Relaxed crystal structures

Bi2Mg4O9 (P-3c1), relaxed in r2SCAN0:
{"group": "P-3c1", "cell": {"a": 5.238, "c": 14.105}, "sites": [["Bi", "4c", 0, 0, 0.1409], ["Mg", "4d", "1/3", "2/3", 0.0164], ["Mg", "4d", "1/3", "2/3", 0.3122], ["O", "6f", 0.2938, 0, 0.25], ["O", "12g", 0.0292, 0.3667, 0.9161]]}

MgAl2O4 (R3m), relaxed in r2SCAN:
{"group": "R3m", "cell": {"a": 5.689, "c": 14.058}, "sites": [["Al", "3a", 0, 0, 0.125], ["Mg", "3a", 0, 0, 0.5063], ["Mg", "3a", 0, 0, 0.8831], ["Al", "9b", 0.5045, 0.4955, 0.0039], ["O", "3a", 0, 0, 0.2592], ["O", "3a", 0, 0, 0.7448], ["O", "9b", 0.1731, 0.8269, 0.0807], ["O", "9b", 0.8198, 0.1802, 0.9324]]}
